Relaxed structures from a DFT study of interstitial H near the interface of SiO2 on Si(001) (model 2)

They can include metastable forms and reference structures, such as a clean host or a free molecule. Learned potentials proposed many of the starting structures, and made any amorphous part.

A periodic cell (H7O84Si167, net moment 1 μB), relaxed in r2SCAN:
258
Lattice="12.1738 0 0 0 12.1738 0 0.0833 -0.0539 29.9199" pbc="T T T"
H 12.164 8.2 0.071
Si 9.113 6.927 0.189
Si 7.029 10.696 0.538
Si 4.103 5.242 0.647
O 7.862 7.811 0.746
Si 0.936 0.394 0.815
O 8.783 5.466 0.811
Si 10.145 2.943 1.048
H 3.539 1.21 1.078
O 3.85 6.785 1.065
Si 11.189 7.757 1.084
O 2.047 11.409 1.137
Si 4.92 1.744 1.209
Si 0.067 4.091 1.218
Si 10.914 11.617 1.25
O 2.989 9.092 1.892
Si 7.314 8.792 1.961
Si 6.151 0.03 2.204
Si 8.83 4.533 2.162
Si 1.146 2.319 2.302
Si 4.707 3.747 2.347
Si 3.538 7.64 2.422
Si 9.935 1.123 2.471
H 6.889 5.684 2.451
Si 12.059 6.063 2.462
Si 10.992 9.641 2.469
Si 2.514 10.558 2.455
Si 6.71 4.434 3.406
Si 5.573 7.993 3.536
Si 7.926 0.681 3.616
Si 9.025 9.195 3.625
Si 4.351 11.499 3.616
Si 2.957 2.999 3.69
Si 1.792 6.674 3.713
Si 10.266 5.463 3.814
Si 0.634 10.222 3.829
Si 11.646 1.811 3.871
Si 3.68 1.163 4.981
Si 7.314 2.516 4.958
Si 6.078 6.14 4.963
Si 9.62 7.351 5.043
Si 4.924 9.72 5.022
Si 8.484 11.012 5.013
Si 10.966 3.658 5.15
Si 2.386 4.836 5.059
Si 0.048 12.108 5.13
Si 1.213 8.43 5.173
Si 5.494 1.851 6.336
Si 1.893 0.564 6.421
Si 9.103 3.043 6.416
Si 4.26 5.477 6.354
Si 7.845 6.707 6.419
Si 11.487 7.885 6.432
Si 3.092 9.097 6.412
Si 6.697 10.369 6.402
Si 10.33 11.545 6.402
Si 0.607 4.27 6.485
Si 6.095 0.025 7.733
Si 4.873 3.653 7.732
Si 9.73 1.2 7.758
Si 1.243 2.399 7.773
Si 8.494 4.875 7.77
Si 12.133 6.089 7.819
Si 3.66 7.281 7.768
Si 7.273 8.541 7.774
Si 10.928 9.73 7.78
Si 2.475 10.922 7.782
Si 7.916 0.59 9.113
Si 11.576 1.781 9.119
Si 3.057 3.033 9.125
Si 6.682 4.251 9.132
Si 1.816 6.718 9.134
Si 5.458 7.923 9.139
Si 9.102 9.125 9.13
Si 0.611 10.334 9.118
Si 4.29 11.579 9.12
Si 10.312 5.461 9.16
Si 3.66 1.202 10.5
Si 7.284 2.392 10.472
Si 10.939 3.6 10.469
Si 2.434 4.875 10.462
Si 6.094 6.103 10.481
Si 9.719 7.319 10.494
Si 1.213 8.539 10.515
Si 4.866 9.764 10.495
Si 8.521 10.951 10.495
Si 12.185 12.136 10.513
Si 9.113 2.961 11.82
Si 0.596 4.25 11.795
Si 4.268 5.484 11.82
Si 6.691 10.371 11.848
Si 1.851 0.564 11.88
Si 5.479 1.793 11.872
Si 7.905 6.732 11.857
Si 11.535 7.941 11.862
Si 3.037 9.19 11.869
Si 10.357 11.506 11.877
Si 1.244 2.44 13.144
Si 8.496 4.826 13.098
Si 12.117 6.071 13.135
Si 3.682 7.338 13.143
Si 9.707 1.137 13.217
Si 4.898 3.659 13.18
Si 7.346 8.602 13.225
Si 10.972 9.723 13.33
Si 6.03 12.129 13.27
Si 2.424 10.944 13.355
Si 1.796 6.738 14.383
Si 11.595 1.793 14.456
Si 3.077 3.038 14.504
Si 6.736 4.268 14.533
Si 10.266 5.427 14.471
Si 5.512 7.958 14.514
Si 7.866 0.518 14.605
Si 9.13 9.165 14.712
Si 0.593 10.345 14.772
Si 4.262 11.501 14.754
Si 2.537 4.981 15.695
Si 10.966 3.599 15.781
Si 6.347 6.202 15.821
Si 7.395 2.445 15.858
Si 9.397 7.112 15.879
Si 12.144 0.142 16.023
Si 3.663 1.282 15.965
Si 1.154 8.347 15.978
Si 4.855 9.568 16.119
Si 8.482 10.983 16.164
O 7.862 6.653 16.442
Si 0.605 4.481 16.955
Si 4.216 6.029 17.036
Si 11.482 7.286 17.136
Si 5.561 1.985 17.202
Si 9.349 2.602 17.191
Si 10.096 0.272 17.257
Si 1.792 0.905 17.346
Si 3.207 8.222 17.294
Si 6.744 9.952 17.548
O 12.118 5.851 17.608
O 5.303 3.325 18.09
H 2.159 11.948 18.236
O 6.028 0.843 18.252
Si 1.45 2.991 18.511
O 11.334 8.087 18.535
O 9.139 3.374 18.65
Si 4.256 4.396 18.706
O 3.004 8.535 18.899
O 2.877 3.602 19.044
Si 6.02 11.603 19.023
O 9.888 10.16 19.192
O 8.831 7.835 19.425
Si 7.277 8.383 19.353
Si 10.479 11.651 19.414
O 6.25 7.113 19.493
Si 10.236 8.639 19.561
O 4.525 11.375 19.62
O 0.458 2.899 19.791
O 12.052 11.666 19.864
O 4.865 4.931 20.106
Si 8.899 3.21 20.248
O 7.059 11.695 20.269
O 7.884 1.982 20.5
Si 2.941 8.334 20.507
H 7.057 9.195 20.572
O 9.641 0.073 20.671
Si 5.376 6.361 20.655
O 2.321 0.029 20.801
O 1.442 7.915 20.944
Si 8.11 0.473 21.034
O 10.304 2.885 20.975
O 8.241 4.506 20.971
O 4.071 7.269 20.999
O 10.966 8.649 20.993
Si 3.652 11.278 20.973
Si 11.889 2.733 21.207
O 3.248 9.741 21.224
Si 0.747 12.088 21.179
Si 12.198 7.896 21.727
O 0.152 1.288 21.783
O 11.731 6.353 21.795
O 6.311 6.001 21.937
O 4.553 11.741 22.224
O 0.142 3.831 22.294
Si 7.343 4.793 22.304
O 0.662 10.949 22.296
H 7.92 0.36 22.481
O 6.589 3.418 22.746
Si 12.027 5.27 22.944
O 0.118 8.605 23.191
O 8.257 5.225 23.577
Si 12.225 10.185 23.564
O 1.17 5.773 23.712
Si 4.594 0.021 23.769
O 4.959 1.588 23.76
O 10.714 10.73 23.782
O 10.829 5.288 24.01
Si 6.122 2.643 24.092
O 3.137 11.919 24.42
Si 9.435 4.787 24.607
O 5.709 11.409 24.619
O 9.552 3.172 24.725
O 7.339 1.839 24.813
O 8.205 10.64 24.754
O 5.606 6.358 24.945
O 6.312 8.886 24.928
O 0.964 10.48 24.875
O 3.251 5.193 25.02
Si 9.727 11.087 25.014
O 5.52 3.746 25.096
O 9.676 0.531 25.215
Si 1.667 5.387 25.185
Si 6.726 10.394 25.333
Si 8.841 1.905 25.428
Si 4.761 5.096 25.503
Si 2.387 10.972 25.488
O 0.989 3.96 25.598
Si 6.049 7.61 25.864
O 3.32 9.705 25.867
O 9.217 5.465 26.064
O 1.296 6.606 26.192
O 10.3 10.172 26.217
O 2.913 2.435 26.599
O 7.391 7.259 26.693
O 0.452 1.542 26.81
Si 1.374 2.9 26.77
O 4.868 7.915 26.926
O 2.149 11.739 26.887
O 8.77 2.209 27.012
O 6.677 10.529 26.966
O 4.756 5.166 27.119
H 3.623 2.682 27.201
Si 8.295 6.049 27.259
Si 3.737 9.002 27.275
O 12.025 8.497 27.476
Si 1.1 7.428 27.576
Si 11.127 9.863 27.56
Si 0.9 0.22 27.669
O 7.332 4.839 27.768
O 11.998 11.202 27.847
O 2.433 8.297 27.919
O 5.473 2.925 28.082
O 1.105 3.693 28.137
Si 5.8 4.521 28.157
O 5.553 0.296 28.264
O 4.42 10.068 28.302
Si 5.847 10.862 28.347
O 9.26 0.113 28.48
Si 8.896 1.692 28.522
O 9.168 6.649 28.489
O 0.915 6.283 28.725
O 10.008 9.76 28.754
Si 5.9 1.68 29.043
O 1.269 0.734 29.165
O 7.494 1.835 29.311
Si 1.32 4.791 29.281
O 9.948 2.586 29.362
O 5.509 5.133 29.617
Si 9.39 11.064 29.578
O 2.904 4.731 29.681

A periodic cell (H7O84Si167, charge +1), relaxed in r2SCAN:
258
Lattice="12.1738 0 0 0 12.1738 0 0.0833 -0.0539 29.9199" pbc="T T T"
H 12.142 8.21 0.052
Si 9.088 6.964 0.196
Si 4.014 5.474 0.431
Si 7.025 10.736 0.525
O 7.86 7.935 0.652
Si 0.92 0.416 0.796
O 8.624 5.586 0.919
O 3.861 6.972 0.925
H 3.499 1.232 1.095
Si 10.079 3 1.079
Si 11.178 7.777 1.08
O 2.046 11.454 1.143
Si 4.904 1.698 1.171
Si 0.03 4.11 1.221
Si 10.905 11.644 1.248
H 4.13 4.733 1.807
Si 7.332 8.842 1.935
O 2.982 9.153 1.895
Si 6.153 0.024 2.22
Si 8.781 4.599 2.215
Si 1.138 2.335 2.282
Si 3.546 7.704 2.384
Si 9.93 1.152 2.478
Si 12.062 6.085 2.451
Si 10.999 9.664 2.464
Si 2.499 10.61 2.468
Si 4.872 3.473 2.607
Si 5.599 7.996 3.485
Si 7.939 0.661 3.633
Si 6.834 4.291 3.589
Si 9.04 9.19 3.619
Si 4.353 11.497 3.631
Si 1.819 6.676 3.67
Si 2.919 2.956 3.75
Si 10.293 5.469 3.823
Si 0.633 10.234 3.834
Si 11.655 1.817 3.875
Si 6.128 6.139 4.909
Si 3.688 1.128 5.03
Si 7.336 2.455 5.024
Si 9.647 7.355 5.045
Si 4.943 9.702 5.014
Si 8.497 10.991 5.019
Si 2.406 4.853 5.054
Si 0.051 12.112 5.138
Si 10.983 3.659 5.158
Si 1.239 8.428 5.152
Si 4.3 5.475 6.323
Si 1.887 0.547 6.449
Si 5.5 1.828 6.378
Si 9.137 3.033 6.447
Si 7.868 6.707 6.409
Si 11.517 7.884 6.426
Si 3.109 9.086 6.405
Si 6.71 10.354 6.404
Si 10.338 11.54 6.409
Si 0.627 4.273 6.487
Si 4.891 3.659 7.734
Si 6.106 0 7.752
Si 9.75 1.186 7.778
Si 1.259 2.401 7.78
Si 8.507 4.874 7.773
Si 12.151 6.09 7.82
Si 3.687 7.27 7.755
Si 7.286 8.53 7.775
Si 10.949 9.724 7.779
Si 2.489 10.903 7.791
Si 7.93 0.578 9.123
Si 11.595 1.776 9.13
Si 3.074 3.035 9.128
Si 6.698 4.248 9.138
Si 1.839 6.71 9.129
Si 5.473 7.914 9.14
Si 9.12 9.116 9.127
Si 0.625 10.323 9.125
Si 4.299 11.565 9.132
Si 10.328 5.46 9.16
Si 3.674 1.198 10.502
Si 7.295 2.385 10.475
Si 10.95 3.597 10.472
Si 2.448 4.872 10.467
Si 6.106 6.097 10.486
Si 9.734 7.314 10.497
Si 1.231 8.528 10.518
Si 4.878 9.751 10.502
Si 8.537 10.938 10.499
Si 0.03 12.129 10.519
Si 9.124 2.956 11.822
Si 0.607 4.246 11.797
Si 4.28 5.479 11.825
Si 1.866 0.56 11.884
Si 5.491 1.787 11.876
Si 7.919 6.727 11.86
Si 11.55 7.933 11.863
Si 3.05 9.181 11.876
Si 6.705 10.362 11.851
Si 10.372 11.498 11.879
Si 1.254 2.436 13.147
Si 8.506 4.821 13.1
Si 12.127 6.065 13.139
Si 3.693 7.331 13.15
Si 9.718 1.13 13.218
Si 4.908 3.653 13.183
Si 7.358 8.595 13.229
Si 10.986 9.716 13.332
Si 6.04 12.121 13.27
Si 2.436 10.939 13.358
Si 1.806 6.732 14.387
Si 11.604 1.79 14.459
Si 3.087 3.033 14.508
Si 6.745 4.263 14.534
Si 10.276 5.421 14.473
Si 5.523 7.954 14.518
Si 7.875 0.512 14.604
Si 9.142 9.16 14.714
Si 0.604 10.341 14.774
Si 4.274 11.495 14.757
Si 2.547 4.976 15.698
Si 10.974 3.594 15.785
Si 6.356 6.196 15.825
Si 7.402 2.439 15.855
Si 9.407 7.106 15.881
Si 12.152 0.138 16.025
Si 3.671 1.277 15.968
Si 1.162 8.342 15.98
Si 4.864 9.563 16.122
Si 8.49 10.979 16.165
O 7.872 6.646 16.441
Si 0.614 4.476 16.957
Si 4.225 6.025 17.04
Si 11.491 7.281 17.139
Si 5.569 1.982 17.204
Si 9.351 2.598 17.19
Si 10.102 0.27 17.255
Si 1.798 0.899 17.349
Si 3.214 8.218 17.296
O 12.129 5.847 17.608
Si 6.75 9.949 17.55
O 5.314 3.323 18.089
H 2.166 11.939 18.235
O 6.039 0.84 18.252
Si 1.458 2.986 18.515
O 11.338 8.083 18.537
O 9.127 3.367 18.648
Si 4.265 4.39 18.709
O 3.003 8.531 18.899
O 2.886 3.594 19.044
Si 6.023 11.601 19.023
O 9.888 10.158 19.182
O 8.834 7.831 19.424
Si 7.281 8.379 19.353
Si 10.48 11.648 19.412
O 6.25 7.111 19.493
Si 10.237 8.638 19.557
O 4.526 11.376 19.617
O 0.464 2.902 19.793
O 12.052 11.664 19.863
O 4.871 4.927 20.109
Si 8.892 3.205 20.247
O 7.057 11.689 20.274
O 7.879 1.978 20.511
Si 2.94 8.332 20.507
H 7.061 9.191 20.572
O 9.641 0.069 20.668
Si 5.375 6.361 20.654
O 2.321 0.028 20.8
O 1.44 7.916 20.947
Si 8.11 0.467 21.036
O 10.301 2.88 20.966
O 8.235 4.5 20.973
O 4.068 7.265 20.999
O 10.965 8.659 20.99
Si 3.651 11.277 20.968
Si 11.884 2.731 21.203
O 3.248 9.74 21.222
Si 0.746 12.089 21.177
Si 12.193 7.901 21.722
O 0.15 1.289 21.782
O 11.718 6.359 21.789
O 6.309 6.006 21.94
O 4.55 11.74 22.223
O 0.124 3.831 22.295
Si 7.339 4.798 22.302
O 0.66 10.953 22.298
H 7.925 0.352 22.485
O 6.579 3.431 22.763
Si 12.018 5.275 22.932
O 0.109 8.607 23.191
O 8.257 5.236 23.573
Si 12.214 10.187 23.558
O 1.175 5.772 23.689
Si 4.582 0.018 23.765
O 4.954 1.584 23.77
O 10.702 10.735 23.776
O 10.834 5.304 24.02
Si 6.11 2.645 24.098
O 3.124 11.916 24.416
Si 9.435 4.797 24.598
O 5.684 11.396 24.63
O 9.551 3.182 24.716
O 8.189 10.659 24.747
O 7.329 1.853 24.832
O 6.324 8.877 24.949
O 0.944 10.482 24.879
O 3.238 5.211 25.05
O 5.612 6.352 24.958
Si 9.713 11.103 24.999
O 5.495 3.739 25.113
O 9.668 0.544 25.212
Si 1.649 5.4 25.168
Si 6.717 10.395 25.333
Si 8.839 1.92 25.424
Si 4.751 5.099 25.505
Si 2.37 10.973 25.48
O 0.967 3.976 25.589
Si 6.046 7.604 25.882
O 3.296 9.7 25.871
O 9.203 5.461 26.065
O 1.263 6.623 26.165
O 10.272 10.195 26.215
O 2.887 2.443 26.59
Si 1.347 2.905 26.747
O 7.369 7.241 26.74
O 0.432 1.546 26.789
O 4.848 7.905 26.929
O 2.139 11.744 26.883
O 8.778 2.236 27.011
O 6.669 10.529 26.971
O 4.761 5.171 27.133
H 3.602 2.697 27.18
Si 8.298 6.034 27.271
Si 3.714 8.992 27.271
Si 1.059 7.446 27.544
O 12.002 8.524 27.455
Si 11.106 9.888 27.548
Si 0.889 0.23 27.653
O 7.341 4.818 27.804
O 11.984 11.219 27.846
O 2.412 8.273 27.918
O 5.456 2.911 28.069
O 1.067 3.686 28.125
Si 5.808 4.494 28.137
O 5.512 0.284 28.257
O 4.403 10.05 28.307
Si 5.825 10.85 28.34
O 9.284 0.149 28.484
Si 8.895 1.72 28.518
O 9.18 6.605 28.511
O 0.821 6.295 28.685
O 9.996 9.782 28.753
Si 5.895 1.661 29.012
O 1.259 0.753 29.149
Si 1.21 4.811 29.243
O 7.477 1.822 29.294
O 9.898 2.643 29.389
O 2.825 4.821 29.626
O 5.477 5.082 29.625
Si 9.389 11.091 29.571

A periodic cell (H7O84Si167, charge +1), relaxed in r2SCAN:
258
Lattice="12.1738 0 0 0 12.1738 0 0.0833 -0.0539 29.9199" pbc="T T T"
H 12.137 8.203 0.042
Si 9.155 7.051 0.156
Si 7.025 10.713 0.525
Si 4.097 5.229 0.667
O 8.643 5.453 0.7
Si 0.938 0.397 0.812
O 7.89 7.806 0.805
H 3.521 1.211 1.087
Si 10.106 2.969 1.093
O 3.848 6.778 1.059
Si 11.23 7.771 1.117
O 2.044 11.409 1.132
Si 4.907 1.733 1.204
Si 0.054 4.085 1.218
Si 10.915 11.63 1.249
O 2.975 9.089 1.874
Si 7.312 8.839 1.984
Si 6.142 0.025 2.202
Si 1.141 2.315 2.302
Si 8.736 4.514 2.261
Si 4.715 3.729 2.359
Si 3.534 7.644 2.41
Si 2.511 10.555 2.448
Si 9.921 1.122 2.485
Si 12.082 6.053 2.461
Si 10.987 9.665 2.485
Si 6.704 4.277 3.526
Si 5.571 8.005 3.515
Si 7.916 0.658 3.626
Si 9.024 9.209 3.641
Si 4.346 11.488 3.613
Si 2.951 2.992 3.693
Si 1.804 6.679 3.72
Si 10.263 5.5 3.784
Si 0.64 10.226 3.834
Si 11.643 1.81 3.872
Si 6.12 6.133 4.898
Si 3.673 1.152 4.98
Si 7.304 2.477 4.98
Si 9.621 7.364 5.049
Si 4.928 9.716 5.026
Si 8.485 11.011 5.033
Si 10.946 3.665 5.13
Si 2.387 4.833 5.055
Si 0.043 12.108 5.136
Si 1.216 8.433 5.176
Si 5.481 1.831 6.348
Si 4.284 5.476 6.313
Si 1.889 0.562 6.424
Si 9.102 3.04 6.419
Si 7.846 6.701 6.409
Si 11.494 7.886 6.436
Si 3.096 9.094 6.413
Si 6.697 10.361 6.41
Si 10.332 11.546 6.413
Si 0.596 4.277 6.472
Si 6.092 0.016 7.742
Si 4.877 3.658 7.72
Si 9.734 1.201 7.764
Si 1.235 2.403 7.764
Si 8.493 4.872 7.768
Si 12.134 6.088 7.819
Si 3.675 7.271 7.751
Si 7.273 8.532 7.772
Si 10.929 9.728 7.785
Si 2.476 10.92 7.783
Si 7.917 0.588 9.114
Si 11.578 1.781 9.122
Si 3.055 3.041 9.112
Si 6.682 4.248 9.13
Si 1.827 6.712 9.123
Si 5.46 7.916 9.137
Si 9.103 9.119 9.13
Si 0.614 10.33 9.119
Si 4.287 11.575 9.124
Si 10.312 5.46 9.158
Si 3.659 1.207 10.493
Si 7.284 2.39 10.471
Si 10.939 3.6 10.47
Si 2.436 4.873 10.46
Si 6.095 6.099 10.481
Si 9.722 7.316 10.495
Si 1.22 8.533 10.51
Si 4.867 9.758 10.494
Si 8.522 10.947 10.493
Si 12.189 12.134 10.513
Si 9.113 2.96 11.819
Si 0.597 4.249 11.794
Si 4.269 5.482 11.819
Si 6.693 10.368 11.846
Si 1.854 0.565 11.877
Si 5.478 1.793 11.869
Si 7.907 6.729 11.857
Si 11.541 7.936 11.858
Si 3.04 9.186 11.869
Si 10.359 11.502 11.874
Si 1.245 2.439 13.143
Si 8.498 4.824 13.098
Si 12.12 6.069 13.136
Si 3.685 7.335 13.144
Si 9.708 1.134 13.215
Si 4.899 3.658 13.18
Si 7.348 8.6 13.223
Si 10.977 9.72 13.326
Si 6.029 12.127 13.266
Si 2.427 10.944 13.352
Si 1.8 6.736 14.383
Si 11.596 1.791 14.454
Si 3.079 3.037 14.504
Si 6.738 4.266 14.532
Si 10.269 5.424 14.47
Si 5.514 7.957 14.514
Si 7.866 0.516 14.601
Si 9.133 9.162 14.708
Si 0.596 10.344 14.77
Si 4.264 11.5 14.754
Si 2.54 4.979 15.697
Si 10.97 3.597 15.781
Si 6.35 6.2 15.82
Si 7.397 2.442 15.854
Si 9.4 7.11 15.877
Si 12.147 0.141 16.021
Si 3.663 1.281 15.966
Si 1.157 8.347 15.977
Si 4.857 9.567 16.119
Si 8.484 10.98 16.16
O 7.865 6.651 16.438
Si 0.608 4.48 16.957
Si 4.22 6.029 17.037
Si 11.486 7.286 17.135
Si 5.564 1.984 17.201
Si 9.351 2.598 17.187
Si 10.098 0.269 17.253
Si 1.792 0.905 17.348
Si 3.21 8.221 17.295
Si 6.747 9.95 17.546
O 12.12 5.851 17.605
O 5.313 3.327 18.086
O 6.03 0.842 18.25
H 2.161 11.944 18.233
Si 1.455 2.993 18.517
O 11.339 8.09 18.532
O 9.14 3.37 18.646
Si 4.265 4.394 18.706
O 3.006 8.531 18.901
O 2.886 3.599 19.041
Si 6.023 11.603 19.02
O 9.889 10.158 19.197
Si 7.283 8.38 19.349
O 8.836 7.831 19.422
Si 10.48 11.65 19.412
O 6.255 7.111 19.493
Si 10.24 8.636 19.559
O 4.529 11.373 19.62
O 0.472 2.913 19.804
O 12.054 11.67 19.859
O 4.873 4.928 20.107
Si 8.904 3.208 20.244
O 7.061 11.695 20.267
O 7.885 1.985 20.505
Si 2.946 8.331 20.509
H 7.064 9.194 20.568
O 9.645 0.077 20.668
Si 5.381 6.36 20.654
O 2.323 0.026 20.8
Si 8.113 0.473 21.03
O 10.308 2.884 20.971
O 8.251 4.506 20.971
O 4.076 7.266 21.002
O 1.447 7.913 20.95
O 10.968 8.639 20.993
Si 3.654 11.275 20.97
Si 11.891 2.733 21.211
O 3.252 9.739 21.226
Si 0.748 12.089 21.174
Si 12.202 7.895 21.729
O 0.155 1.287 21.783
O 11.74 6.35 21.812
O 6.318 6.001 21.938
O 4.551 11.741 22.225
O 0.129 3.823 22.316
Si 7.351 4.795 22.298
O 0.657 10.949 22.291
H 7.924 0.359 22.479
O 6.6 3.421 22.753
Si 12.037 5.267 22.957
O 0.117 8.607 23.195
O 8.268 5.224 23.577
Si 12.221 10.187 23.558
O 1.193 5.754 23.722
Si 4.59 0.023 23.766
O 4.968 1.587 23.767
O 10.71 10.733 23.787
O 10.845 5.301 24.04
Si 6.131 2.641 24.091
O 3.131 11.936 24.421
Si 9.445 4.782 24.601
O 5.695 11.4 24.627
O 9.566 3.171 24.733
O 7.347 1.843 24.825
O 8.203 10.656 24.756
O 5.579 6.37 24.907
O 6.336 8.88 24.933
O 0.954 10.491 24.875
Si 9.728 11.092 25.017
O 5.531 3.746 25.102
O 3.242 5.17 25.115
O 9.683 0.533 25.243
Si 1.654 5.375 25.205
Si 6.726 10.398 25.329
Si 8.848 1.908 25.437
Si 4.777 5.097 25.503
Si 2.377 10.984 25.479
O 0.962 3.951 25.608
Si 6.024 7.605 25.848
O 3.31 9.716 25.858
O 9.196 5.441 26.076
O 1.262 6.597 26.202
O 10.289 10.171 26.225
O 2.893 2.423 26.608
O 7.339 7.207 26.71
O 0.429 1.539 26.821
Si 1.355 2.891 26.773
O 4.845 7.92 26.907
O 2.138 11.74 26.887
O 8.768 2.23 27.024
O 6.679 10.525 26.967
O 4.874 5.209 27.12
H 3.604 2.685 27.2
Si 8.299 6.05 27.261
Si 3.72 9.01 27.262
O 12.003 8.487 27.498
Si 1.088 7.427 27.58
Si 11.117 9.862 27.564
Si 0.891 0.215 27.67
O 2.417 8.303 27.91
O 11.993 11.194 27.864
O 7.42 4.845 27.954
O 5.492 2.933 28.077
O 1.099 3.692 28.143
O 5.54 0.295 28.249
Si 5.836 4.518 28.189
O 4.411 10.065 28.297
Si 5.835 10.86 28.334
O 9.294 0.152 28.507
Si 8.884 1.717 28.533
O 9.187 6.695 28.48
O 0.923 6.285 28.743
O 9.99 9.764 28.761
Si 5.883 1.671 29.036
O 1.262 0.738 29.164
O 7.475 1.829 29.319
Si 1.318 4.787 29.284
O 9.868 2.678 29.398
Si 9.39 11.081 29.584
O 2.902 4.709 29.699
O 5.52 5.11 29.653
H 8.305 4.902 29.889
